Relaxed structures: R-3m Sb(0001) on C2/m NbSb2(20-1)

7 cells of Sb(0001) on 4 of NbSb2(20-1), with [10-10] along [010]; the film is strained by −2.5% and −3.6% in the plane and +4.1% along its normal. The learned potential PET-MAD placed the film on the substrate, for up to three pairs of terminations. DFT then relaxed up to 6 Å on each side of the interface, with the rest of the substrate held and the rest of the film rigid, and the same atoms of each slab alone.

The interface (Nb24Sb104), relaxed in r2SCAN+rVV10:
128
Lattice="7.3157 0 0 -3.6578 14.6091 0 0 0 43.2" pbc="T T F"
Sb -0.005 6.521 7.082
Sb 3.653 6.521 7.082
Sb -1.834 13.825 7.082
Sb 1.824 13.825 7.082
Sb -0.005 2.414 7.332
Sb 3.653 2.414 7.332
Sb -1.833 9.719 7.332
Sb 1.824 9.719 7.332
Nb 1.821 4.524 8.152
Nb 5.479 4.524 8.152
Nb -0.007 11.829 8.152
Nb 3.651 11.829 8.152
Nb -0.005 0.125 9.249
Nb 3.653 0.125 9.249
Nb -1.833 7.429 9.249
Nb 1.824 7.429 9.249
Sb 1.823 2.211 9.796
Sb 5.481 2.211 9.796
Sb -0.006 9.515 9.796
Sb 3.652 9.515 9.796
Sb -0.004 5.359 10.182
Sb 3.654 5.359 10.182
Sb -1.833 12.664 10.182
Sb 1.825 12.664 10.182
Sb 1.829 7.257 12.157
Sb 5.487 7.257 12.157
Sb 0 14.561 12.157
Sb 3.658 14.561 12.157
Sb 1.829 3.098 12.478
Sb 5.487 3.098 12.478
Sb 0 10.402 12.478
Sb 3.658 10.402 12.478
Nb 0 5.181 13.112
Nb 3.658 5.181 13.112
Nb -1.829 12.485 13.112
Nb 1.829 12.485 13.112
Nb 1.829 0.809 14.266
Nb 5.487 0.809 14.266
Nb 0 8.114 14.266
Nb 3.658 8.114 14.266
Sb 0 2.892 14.9
Sb 3.658 2.892 14.9
Sb -1.829 10.197 14.9
Sb 1.829 10.197 14.9
Sb 1.829 6.038 15.221
Sb 5.487 6.038 15.221
Sb 0 13.342 15.221
Sb 3.658 13.342 15.221
Sb 1.826 0.626 17.241
Sb 5.472 0.625 17.241
Sb 0.002 7.918 17.201
Sb 3.651 7.905 17.197
Sb -0.004 3.735 17.627
Sb 3.652 3.738 17.618
Sb -1.855 11.083 17.589
Sb 1.859 11.083 17.594
Nb 1.826 5.831 18.188
Nb 5.475 5.831 18.173
Nb -0.007 13.156 18.221
Nb 3.655 13.174 18.172
Nb -1.847 8.777 19.243
Nb 3.641 1.461 19.332
Nb 1.856 8.787 19.271
Nb -0.018 1.482 19.368
Sb -0.017 10.803 20.025
Sb 5.436 3.537 20.144
Sb -0.01 6.826 20.135
Sb 3.661 10.82 20.147
Sb 1.842 3.547 20.16
Sb 3.67 6.765 20.228
Sb -1.879 14.048 20.263
Sb 1.852 14.027 20.254
Sb 3.635 4.57 22.739
Sb 0.018 2.368 22.771
Sb 3.582 8.756 22.774
Sb 3.652 12.883 22.817
Sb 3.694 0.411 22.912
Sb 0.055 6.544 23.107
Sb 0.062 10.871 23.082
Sb 2.426 2.496 24.433
Sb 6.048 4.383 24.439
Sb -1.274 8.719 24.447
Sb 6.134 0.35 24.478
Sb 2.562 6.633 24.52
Sb -1.261 12.971 24.52
Sb 2.532 10.816 24.56
Sb 1.253 4.558 26.839
Sb 1.245 8.73 26.836
Sb 1.251 12.896 26.846
Sb 1.253 0.389 26.853
Sb 4.903 2.456 26.856
Sb 4.915 6.625 26.857
Sb -2.404 10.825 26.86
Sb 3.687 0.374 28.429
Sb 0.029 2.461 28.429
Sb 3.687 4.548 28.429
Sb 0.029 6.635 28.429
Sb 3.687 8.722 28.429
Sb 0.029 10.809 28.429
Sb 3.687 12.896 28.429
Sb 6.134 0.373 30.781
Sb 2.476 2.46 30.781
Sb 6.134 4.547 30.781
Sb 2.476 6.634 30.781
Sb -1.182 8.721 30.781
Sb 2.476 10.808 30.781
Sb -1.182 12.895 30.781
Sb 1.243 0.372 32.344
Sb 4.901 2.459 32.344
Sb 1.243 4.546 32.344
Sb 4.9 6.633 32.344
Sb 1.243 8.72 32.344
Sb -2.415 10.807 32.344
Sb 1.243 12.894 32.344
Sb 3.658 0.374 34.767
Sb 0 2.462 34.767
Sb 3.658 4.548 34.767
Sb 0 6.636 34.767
Sb 3.658 8.723 34.767
Sb 0 10.809 34.767
Sb 3.658 12.897 34.767
Sb 6.084 0.372 36.333
Sb 2.426 2.459 36.333
Sb 6.084 4.546 36.333
Sb 2.426 6.633 36.333
Sb -1.232 8.72 36.333
Sb 2.426 10.807 36.333
Sb -1.231 12.894 36.333

The strained slab of R-3m Sb(0001) alone (Sb56), relaxed in r2SCAN+rVV10:
56
Lattice="7.3157 0 0 -3.6578 14.6091 0 0 0 26.88" pbc="T T F"
Sb 3.544 0.454 6.74
Sb -0.114 2.542 6.74
Sb 3.544 4.628 6.74
Sb -0.114 6.715 6.739
Sb 3.544 8.802 6.739
Sb -0.114 10.889 6.74
Sb 3.544 12.976 6.74
Sb 5.985 0.455 8.3
Sb 2.327 2.542 8.3
Sb 5.985 4.629 8.3
Sb 2.327 6.716 8.299
Sb -1.331 8.803 8.299
Sb 2.327 10.889 8.3
Sb -1.331 12.976 8.3
Sb 1.075 0.451 10.701
Sb 4.733 2.538 10.701
Sb 1.075 4.625 10.701
Sb 4.733 6.712 10.701
Sb 1.075 8.799 10.701
Sb -2.583 10.886 10.701
Sb 1.075 12.973 10.701
Sb 3.517 0.451 12.259
Sb -0.141 2.538 12.259
Sb 3.517 4.625 12.259
Sb -0.141 6.712 12.259
Sb 3.517 8.799 12.259
Sb -0.141 10.886 12.259
Sb 3.517 12.973 12.259
Sb 5.963 0.451 14.611
Sb 2.306 2.538 14.611
Sb 5.963 4.625 14.611
Sb 2.306 6.712 14.611
Sb -1.352 8.799 14.611
Sb 2.306 10.886 14.611
Sb -1.352 12.973 14.611
Sb 1.072 0.449 16.174
Sb 4.73 2.536 16.174
Sb 1.072 4.623 16.174
Sb 4.73 6.71 16.174
Sb 1.072 8.797 16.174
Sb -2.586 10.884 16.174
Sb 1.072 12.971 16.174
Sb 3.487 0.452 18.597
Sb -0.171 2.539 18.597
Sb 3.487 4.626 18.597
Sb -0.171 6.713 18.597
Sb 3.487 8.8 18.597
Sb -0.171 10.887 18.597
Sb 3.487 12.974 18.597
Sb 5.914 0.449 20.163
Sb 2.256 2.536 20.163
Sb 5.914 4.623 20.163
Sb 2.256 6.71 20.163
Sb -1.402 8.797 20.163
Sb 2.256 10.884 20.163
Sb -1.402 12.971 20.163
